Relaxed surfaces of Hf4CN3 (Cmmm)

Miller indices refer to the conventional cell with roughly a = 6.4 Å, b = 9.1 Å, c = 3.2 Å. A slab's termination, or an adsorbate's site, needn't be the most stable one. Unless it was free, the lattice is the bulk crystal's, which may come from another functional.

A (010) slab (3 C, 12 Hf and 9 N atoms), relaxed in r2SCAN with the first 8 atoms held:
24
Lattice="3.2216 0 0 0 6.4393 0 0 0 26.4226" pbc="T T F"
Hf 1.611 0 12.113
N 0 1.61 12.086
Hf 1.611 3.22 12.058
N 0 4.829 12.086
C 1.611 0 14.365
Hf 0 1.586 14.365
N 1.611 3.22 14.365
Hf 0 4.853 14.365
N 0 1.584 7.492
N 0 4.855 7.492
Hf 1.611 3.22 7.64
Hf 1.611 0 7.66
N 1.611 0 9.764
Hf 0 1.654 9.839
C 1.611 3.22 9.797
Hf 0 4.785 9.839
Hf 1.611 0 16.603
Hf 1.611 3.22 16.625
N 0 1.611 16.668
N 0 4.828 16.668
Hf 0 1.625 18.813
Hf 0 4.814 18.813
N 1.611 0 18.923
C 1.611 3.22 18.955

A (201) slab (5 C, 20 Hf and 15 N atoms), relaxed in r2SCAN:
40
Lattice="6.4436 0 0 -0.0048 6.4436 0 0 0 24.1432" pbc="T T F"
C 4.031 4.034 7.436
N 0.787 0.787 7.463
N 4.042 0.785 7.513
N 0.782 4.043 7.513
Hf 2.417 2.418 7.611
Hf 5.621 2.423 7.634
Hf 2.419 5.623 7.634
Hf 5.62 5.625 7.62
N 5.63 5.635 9.739
Hf 0.829 0.829 9.826
Hf 3.989 0.839 9.811
C 2.411 2.413 9.787
N 5.633 2.414 9.788
Hf 0.836 3.99 9.811
Hf 3.992 3.995 9.806
N 2.41 5.635 9.788
Hf 2.403 2.405 12.029
C 0.803 0.804 12.072
N 4.025 0.804 12.072
Hf 5.651 2.399 12.072
N 0.801 4.026 12.072
N 4.023 4.026 12.072
Hf 5.643 5.647 12.114
Hf 2.395 5.653 12.072
Hf 0.778 0.779 14.317
Hf 4.061 0.769 14.332
Hf 0.766 4.062 14.332
Hf 4.053 4.056 14.337
N 2.415 2.417 14.404
N 5.636 2.417 14.356
N 2.413 5.637 14.356
C 5.634 5.639 14.356
Hf 2.425 2.427 16.523
Hf 5.627 2.429 16.509
Hf 2.425 5.628 16.509
Hf 5.629 5.633 16.533
N 4.008 0.823 16.631
N 0.82 4.009 16.631
N 0.82 0.821 16.68
C 4.015 4.018 16.708
